Relaxed structures from a DFT study of an N dangling bond (backed by two Si and one Ga) near the interface of Si3N4 on the polar faces of GaN

They can include metastable forms and reference structures, such as a clean host or a free molecule. Learned potentials proposed many of the starting structures, and made any amorphous part.

A periodic cell (Ga150H41N292Si100, net moment 1 μB), relaxed in HSE06:
583
Lattice="11.0371 11.4701 0 -11.9201 11.4701 0 -0.2932 -0.2245 23.9293" pbc="T T T"
H -4.231 10.298 0.024
H 7.255 10.293 0.024
N -1.758 12.702 0.444
N 9.721 12.702 0.445
N 0.03 6.631 0.537
N -0.412 18.1 0.54
N -2.295 4.406 0.682
N -2.736 15.876 0.684
N 0.763 3.568 0.833
N 2.167 8.858 0.838
N -0.939 9.636 0.791
N -7.174 11.088 0.776
N 4.304 11.089 0.774
N -4.925 13.435 0.818
N 6.554 13.435 0.816
N -8.08 14.185 0.837
N 3.398 14.185 0.835
N 0.321 15.037 0.833
N -5.787 16.451 0.762
N 5.691 16.451 0.76
N 1.725 20.328 0.839
N -1.381 21.106 0.793
N 3.057 5.777 0.885
N -3.172 7.358 0.929
N -6.212 8.079 0.901
N 5.267 8.079 0.902
N -10.233 11.902 0.862
N 1.245 11.903 0.86
N 2.615 17.247 0.884
N -3.614 18.828 0.931
N -4.06 10.402 1.011
N 7.42 10.401 1.012
Ga -2.247 10.972 1.32
Ga 9.233 10.972 1.322
Ga -3.18 13.97 1.254
Ga 8.299 13.97 1.253
Ga 0.405 1.682 1.361
Ga -0.527 4.876 1.413
Ga 4.755 6.261 1.419
Ga 1.781 7.03 1.367
Ga -1.343 7.84 1.352
Ga 0.841 10.183 1.395
Ga 6.09 11.739 1.448
Ga -0.038 13.152 1.36
Ga -6.228 14.644 1.41
Ga 5.25 14.643 1.408
Ga -0.968 16.345 1.415
Ga 4.312 17.731 1.417
Ga 1.339 18.5 1.368
Ga -1.785 19.31 1.354
Ga 0.4 21.653 1.398
Ga 2.583 4.083 1.466
Ga -3.632 5.562 1.456
Ga -7.561 9.338 1.495
Ga 3.918 9.339 1.494
Ga -5.39 11.74 1.45
Ga -8.543 12.372 1.454
Ga 2.935 12.372 1.453
Ga 2.141 15.553 1.466
Ga -4.074 17.032 1.459
Ga -4.478 8.614 1.564
Ga 7.001 8.614 1.566
N 0.355 1.742 3.339
N -0.511 4.832 3.335
N -1.372 7.845 3.314
N -2.258 10.938 3.3
N 9.221 10.937 3.302
N -0.087 13.212 3.338
N -3.121 13.975 3.272
N 8.358 13.975 3.271
N -0.952 16.302 3.337
N -1.813 19.315 3.316
N 2.57 3.999 3.409
N -3.602 5.549 3.377
N 4.818 6.316 3.389
N 1.691 7.089 3.354
N -7.569 9.363 3.415
N 3.911 9.363 3.414
N 0.815 10.122 3.367
N -5.387 11.664 3.404
N 6.093 11.663 3.402
N -8.443 12.417 3.406
N 3.036 12.417 3.404
N -6.266 14.731 3.371
N 5.213 14.731 3.369
N 2.129 15.47 3.408
N -4.044 17.019 3.38
N 4.375 17.786 3.387
N 1.25 18.559 3.355
N 0.373 21.592 3.37
N -4.475 8.611 3.467
N 7.005 8.611 3.469
Ga 0.803 3.509 3.998
Ga -2.266 4.267 3.981
Ga 3.025 5.805 3.98
Ga -0.052 6.6 4.017
Ga -3.126 7.333 4.018
Ga 2.123 8.86 4.023
Ga -0.948 9.646 3.978
Ga -4.022 10.426 4.01
Ga 7.457 10.426 4.011
Ga -10.237 11.921 3.987
Ga 1.242 11.921 3.985
Ga -1.828 12.706 3.994
Ga 9.651 12.706 3.994
Ga -4.907 13.465 3.957
Ga 6.572 13.465 3.955
Ga -8.018 14.203 4.029
Ga 3.461 14.203 4.028
Ga 0.361 14.979 3.998
Ga -2.708 15.737 3.983
Ga -5.816 16.499 4.023
Ga 5.662 16.499 4.02
Ga 2.583 17.275 3.981
Ga -0.493 18.069 4.019
Ga -3.567 18.802 4.022
Ga 1.681 20.33 4.025
Ga -1.389 21.115 3.982
Ga -6.249 8.082 4.06
Ga 5.23 8.082 4.061
Ga -7.134 11.156 4.059
Ga 4.346 11.156 4.057
N -2.262 4.272 5.933
N 3.024 5.802 5.947
N -0.95 9.644 5.938
N -4.911 13.454 5.931
N 6.568 13.454 5.929
N -2.704 15.742 5.935
N 2.581 17.273 5.947
N -1.391 21.112 5.942
N -1.384 1.22 5.958
N 0.81 3.508 5.954
N -0.065 6.58 5.964
N -3.134 7.341 5.959
N -6.25 8.093 5.993
N 5.229 8.092 5.994
N -9.347 8.871 5.974
N 2.132 8.872 5.971
N -4.023 10.411 5.961
N 7.456 10.41 5.963
N -7.135 11.156 6.002
N 4.345 11.156 6
N -10.231 11.924 5.962
N 1.248 11.925 5.959
N -1.826 12.691 5.957
N -8.017 14.21 5.979
N 3.463 14.21 5.978
N 0.369 14.978 5.954
N -5.802 16.5 5.965
N 5.676 16.5 5.962
N -0.507 18.048 5.965
N -3.574 18.81 5.964
Ga 0.381 1.729 6.623
Ga -2.714 2.49 6.585
Ga 2.578 4.021 6.599
Ga -0.498 4.786 6.591
Ga -3.593 5.55 6.565
Ga 4.785 6.296 6.6
Ga 1.714 7.082 6.594
Ga -1.374 7.875 6.602
Ga -4.473 8.622 6.578
Ga 7.006 8.62 6.58
Ga -7.583 9.367 6.615
Ga 3.897 9.368 6.613
Ga -10.669 10.147 6.622
Ga 0.81 10.149 6.619
Ga -2.262 10.909 6.612
Ga 9.218 10.907 6.614
Ga -5.359 11.676 6.6
Ga 6.12 11.676 6.599
Ga -8.473 12.432 6.622
Ga 3.006 12.432 6.62
Ga -0.06 13.199 6.622
Ga -3.156 13.96 6.587
Ga -6.245 14.71 6.592
Ga 5.234 14.71 6.59
Ga 2.137 15.491 6.598
Ga -0.939 16.255 6.593
Ga -4.033 17.018 6.569
Ga 4.344 17.766 6.599
Ga 1.271 18.551 6.597
Ga -1.814 19.342 6.609
N -2.718 2.493 8.538
N -0.485 4.787 8.543
N -3.596 5.561 8.502
N -6.688 6.284 8.546
N 4.79 6.284 8.548
N 1.719 7.084 8.536
N -4.481 8.624 8.523
N 7 8.621 8.525
N -3.16 13.963 8.541
N -6.252 14.702 8.544
N 5.229 14.703 8.542
N -0.926 16.254 8.543
N -4.036 17.028 8.508
N 1.274 18.552 8.54
N 0.39 1.724 8.596
N 2.579 4.016 8.558
N -1.368 7.9 8.552
N -7.586 9.351 8.555
N 3.895 9.352 8.553
N -10.662 10.142 8.595
N 0.818 10.144 8.59
N -2.263 10.906 8.573
N 9.217 10.903 8.575
N -5.371 11.66 8.562
N 6.109 11.661 8.562
N -8.473 12.431 8.578
N 3.007 12.432 8.575
N -0.052 13.194 8.595
N 2.138 15.485 8.557
N -1.806 19.364 8.561
Ga -2.271 4.297 9.129
Ga -0.052 6.597 9.139
Ga -3.143 7.351 9.122
Ga -6.243 8.077 9.142
Ga 5.236 8.077 9.142
Ga -2.708 15.765 9.137
Ga -3.583 18.818 9.127
Ga -1.39 1.223 9.194
Ga 0.835 3.511 9.24
Ga -5.348 5.013 9.157
Ga 3.015 5.796 9.2
Ga -9.345 8.852 9.225
Ga 2.135 8.855 9.22
Ga -4.035 10.394 9.19
Ga 7.445 10.392 9.191
Ga -7.158 11.136 9.178
Ga 4.321 11.137 9.175
Ga -1.832 12.694 9.196
Ga -4.926 13.445 9.188
Ga 6.554 13.446 9.188
Ga -8.022 14.216 9.216
Ga 3.459 14.217 9.212
Ga 0.394 14.981 9.24
Ga -5.791 16.481 9.158
Ga 2.575 17.267 9.198
Ga -0.492 18.056 9.153
Ga -0.931 9.675 9.283
Ga -10.213 11.907 9.281
Ga 1.267 11.908 9.279
Ga -1.373 21.141 9.289
N -3.133 7.372 11.037
N -3.571 18.837 11.043
N -1.413 1.236 11.135
N -2.276 4.335 11.053
N -5.333 4.978 11.108
N 3.008 5.799 11.146
N -0.057 6.63 11.059
N -6.23 8.04 11.079
N 5.25 8.039 11.08
N -7.198 11.084 11.115
N 4.283 11.086 11.112
N -1.854 12.708 11.137
N -2.709 15.8 11.062
N -5.776 16.445 11.109
N 2.571 17.27 11.142
N -0.495 18.077 11.076
N 0.831 3.524 11.236
N -9.334 8.822 11.184
N 2.148 8.829 11.178
N -4.048 10.389 11.161
N 7.432 10.387 11.161
N -4.927 13.425 11.156
N 6.555 13.427 11.156
N -8.023 14.221 11.171
N 3.46 14.221 11.167
N 0.398 14.987 11.234
N -0.924 9.737 11.317
N -10.203 11.888 11.261
N 1.278 11.891 11.259
N -1.366 21.196 11.327
Ga -2.701 2.559 11.698
Ga -0.514 4.863 11.653
Ga -3.603 5.617 11.716
Ga -6.676 6.244 11.708
Ga 4.802 6.243 11.707
Ga -1.386 7.891 11.733
Ga -4.479 8.58 11.706
Ga 7.003 8.577 11.707
Ga -7.547 9.272 11.749
Ga 3.934 9.275 11.746
Ga -5.444 11.622 11.719
Ga 6.037 11.623 11.715
Ga -3.147 14.026 11.7
Ga -0.942 16.305 11.697
Ga -4.042 17.079 11.712
Ga -1.819 19.344 11.737
Ga 0.356 1.707 11.845
Ga 1.677 7.049 11.817
Ga -0.083 13.175 11.847
Ga -6.253 14.679 11.775
Ga 5.228 14.682 11.773
Ga 1.238 18.509 11.825
Ga 2.607 4.048 11.922
Ga -2.349 10.996 11.863
Ga 9.13 10.994 11.863
Ga -8.431 12.425 11.86
Ga 3.051 12.427 11.856
Ga 2.17 15.519 11.915
Ga -10.549 10.096 12.009
Ga 0.93 10.101 12.005
H 0.215 1.517 13.389
H -8.184 12.574 13.444
H 3.302 12.582 13.44
H -0.221 13.015 13.393
N -2.528 2.947 13.549
N 5.667 11.48 13.549
N -0.677 5.195 13.587
N -3.39 5.768 13.631
N -6.454 6.088 13.604
N 5.017 6.089 13.605
N -1.485 7.811 13.63
N -4.496 8.271 13.596
N 6.985 8.265 13.597
N -5.812 11.48 13.554
N -2.995 14.412 13.553
N -1.192 16.684 13.608
N -3.857 17.226 13.631
N -1.914 19.227 13.634
N 1.396 7.137 13.739
N -7.421 8.667 13.744
N 4.055 8.673 13.742
N 2.95 4.273 13.801
N 2.513 15.757 13.784
N 0.965 18.582 13.751
N -2.895 11.466 13.942
N 8.586 11.466 13.939
N -6.344 14.591 13.875
N 5.133 14.594 13.874
H -0.012 4.533 14.01
N -9.916 9.801 13.963
N 1.562 9.823 13.96
Si -2.319 4.568 14.078
H -7.215 9.6 14.128
H 4.267 9.607 14.123
H -5.374 14.844 14.091
H 6.101 14.849 14.096
Si -2.793 16.023 14.1
Si -3.079 7.409 14.151
Si -5.983 7.597 14.195
Si 5.492 7.599 14.194
Si -3.524 18.863 14.156
Si -0.221 6.833 14.264
H -0.112 14.346 14.294
Si -0.639 18.258 14.295
Si -7.367 16.107 14.361
Si 4.109 16.11 14.36
H 0.458 2.652 14.464
Si 2.377 8.345 14.481
H -2.155 10.972 14.491
H 9.323 10.973 14.49
Si 1.942 19.798 14.485
Si -4.518 11.175 14.625
Si 6.961 11.182 14.621
Si -6.309 12.802 14.59
Si 5.168 12.807 14.579
Si -3.082 13.181 14.717
Si 8.402 13.185 14.714
N 0.034 15.023 15.045
N 0.559 3.394 15.158
Si 0.892 10.616 15.249
Si 1.692 15.422 15.231
Si 2.179 3.908 15.272
Si -10.578 10.589 15.258
N -4.658 12.835 15.296
N 6.821 12.844 15.284
N -10.393 12.266 15.51
N 1.065 12.299 15.499
N -2.268 4.319 15.743
N -0.81 10.66 15.675
N -1.243 22.112 15.679
N -8.552 14.208 15.849
N 2.876 14.238 15.839
N -2.782 15.785 15.767
N -1.371 1.833 15.907
N -5.785 7.642 15.906
N 5.687 7.648 15.905
N -3.011 7.852 15.857
N -4.891 10.169 15.929
N 6.583 10.175 15.923
N -7.259 11.933 15.906
N 4.208 11.954 15.894
N -1.802 13.335 15.891
N -3.455 19.323 15.857
N -0.391 6.782 16.012
N -0.833 18.253 16.031
Si -1.327 14.974 16.138
N -7.218 16.297 16.092
N 4.258 16.301 16.09
Si -0.859 3.456 16.172
N -8.671 8.04 16.174
N 2.797 8.047 16.171
Si -0.094 0.8 16.281
Si -0.545 12.289 16.279
Si -8.895 12.646 16.281
Si 2.566 12.67 16.267
H -2.43 5.106 16.356
N 1.949 5.253 16.403
Si -4.442 8.582 16.438
Si 7.032 8.589 16.435
H -2.952 16.575 16.372
N 1.503 16.736 16.4
Si -1.672 7.581 16.896
Si -7.1 7.926 16.902
Si 4.37 7.932 16.899
N -10.19 10.021 16.898
N 1.288 10.046 16.887
Si -6.205 10.863 16.92
Si 5.265 10.875 16.91
Si -2.119 19.049 16.903
Si -7.388 14.807 16.986
Si 4.064 14.81 16.973
H -5.509 13.517 17.067
H 5.952 13.528 17.06
Si 3.444 5.392 17.205
Si 0.492 5.749 17.153
Si 2.997 16.865 17.201
Si 0.05 17.22 17.161
Si -0.367 10.207 17.292
Si -0.804 21.664 17.3
N -7.232 9.575 17.525
N 4.24 9.585 17.514
N -0.409 4.212 17.612
Si -8.965 9.16 17.601
Si 2.505 9.174 17.59
N -0.851 15.681 17.596
N -6.236 13.819 17.72
N 5.22 13.823 17.71
H -4.667 6.051 17.842
H -5.111 17.524 17.845
N -1.172 8.916 17.931
N -9.33 12.825 17.926
N 2.147 12.83 17.918
N -1.621 20.382 17.938
N -0.142 0.311 18.003
N -0.593 11.79 17.998
N -2.077 6.431 18.089
N 4.06 6.7 18.098
N 7.08 8.772 18.149
N -2.522 17.9 18.095
N 3.62 18.168 18.101
N 3.498 4.002 18.205
N -4.394 8.765 18.152
N -5.076 11.587 18.175
N 6.396 11.595 18.168
N 3.045 15.478 18.203
H -9.875 12.085 18.338
H 1.626 12.077 18.338
N 0.603 6.746 18.584
N 0.161 18.216 18.593
H -3.18 13.613 18.67
H 8.294 13.614 18.693
Si -3.548 5.992 18.796
Si -3.993 17.462 18.802
Si -4.111 10.359 18.877
Si 7.362 10.366 18.873
Si -9.244 14.197 18.94
Si 2.23 14.199 18.937
Si -1.415 3.89 19.049
Si -1.859 15.359 19.04
N -1.825 2.209 19.119
Si 5.447 12.751 19.145
N -2.272 13.679 19.118
Si -6.02 12.745 19.153
N -3.121 4.427 19.338
N -9.367 8.844 19.335
N 2.107 8.849 19.325
N -3.565 15.897 19.338
Si -1.112 0.684 19.418
Si -0.91 6.513 19.374
Si -1.557 12.156 19.417
Si -1.354 17.982 19.379
N -2.501 10.672 19.494
N 8.974 10.675 19.494
Si -1.369 9.298 19.632
Si -1.816 20.768 19.637
Si -4.976 8.122 19.717
Si 6.502 8.127 19.714
Si 4.276 6.277 19.82
Si 3.834 17.746 19.821
Si 1.603 7.267 19.931
N 4.534 11.401 19.949
Si 1.161 18.734 19.94
N 1.306 3.03 19.969
N -6.941 11.399 19.953
N 0.861 14.5 19.967
N -0.546 4.978 20.075
N -8.099 13.758 20.119
N 3.379 13.758 20.113
N -0.989 16.442 20.069
N -3.979 6.858 20.248
N -6.493 16.372 20.177
N 4.985 16.373 20.175
N -4.424 18.332 20.249
N 2.564 5.863 20.267
N -1.583 7.775 20.314
N -6.582 7.923 20.268
N 4.895 7.927 20.264
N -4.838 9.751 20.315
N 6.639 9.756 20.312
N 2.123 17.331 20.272
N -2.026 19.244 20.32
Si -4.368 4.046 20.434
N -5.521 13.948 20.363
N 5.956 13.951 20.354
Si -4.808 15.513 20.437
N -9.779 11.788 20.504
N 1.697 11.79 20.499
Si 1.128 4.658 20.611
N -0.026 9.891 20.581
Si -9.759 10.062 20.573
Si 1.718 10.064 20.569
Si 0.684 16.127 20.611
N -0.468 21.36 20.583
Si -6.695 9.738 20.799
Si 4.782 9.741 20.796
Si -8.145 12.197 20.801
Si 3.331 12.199 20.798
Si -7.023 14.832 20.756
Si 4.455 14.833 20.752
N -0.486 0.934 21.137
Si 1.133 1.6 21.052
H -0.384 10.702 21.098
N -0.93 12.405 21.135
Si 0.689 13.071 21.051
H -0.825 22.172 21.099
Si -2.786 7.372 21.466
N 0.695 7.361 21.544
H 0.149 8.22 21.494
Si -3.231 18.843 21.47
N 0.252 18.831 21.55
H -0.294 19.69 21.498
N -8.337 9.886 21.666
N 3.139 9.887 21.663
Si -4.215 10.089 21.913
Si 7.261 10.093 21.912
N -4.114 4.298 22.172
N -3.549 11.746 22.152
N 7.93 11.748 22.152
N -4.556 15.77 22.174
N 0.775 4.828 22.32
N -3.279 8.739 22.321
N 8.196 8.742 22.321
N 0.329 16.298 22.319
N -1.933 6.024 22.358
N -5.947 10.145 22.398
N 5.53 10.147 22.396
N -7.402 15.099 22.414
N 4.077 15.098 22.411
N -2.377 17.495 22.36
Si -1.669 1.255 22.505
N 1.677 2.3 22.537
N -1.355 3.03 22.524
H -4.351 12.288 22.486
H 7.128 12.291 22.488
N -7.845 12.405 22.475
N 3.631 12.406 22.472
Si -2.112 12.725 22.505
N 1.234 13.771 22.536
N -1.799 14.5 22.525
H -5.989 6.113 22.561
H 5.49 6.114 22.564
Si -0.167 6.233 22.64
Si -0.611 17.703 22.644
Si -2.508 4.394 22.836
Si -2.951 15.864 22.838
Si -6.133 16.187 22.94
Si 5.345 16.186 22.938
Si 0.381 3.351 23.041
Si -7.424 10.825 22.955
Si 4.053 10.826 22.953
Si -8.492 13.872 23.045
Si 2.985 13.873 23.043
Si -0.063 14.82 23.041
H 1.929 8.635 23.747
H -1.302 9.396 23.702
H 1.487 20.106 23.749
H -1.742 20.866 23.704
H -3.516 7.293 23.849
H -6.465 7.908 23.813
H 5.016 7.907 23.814
H -3.957 18.761 23.851
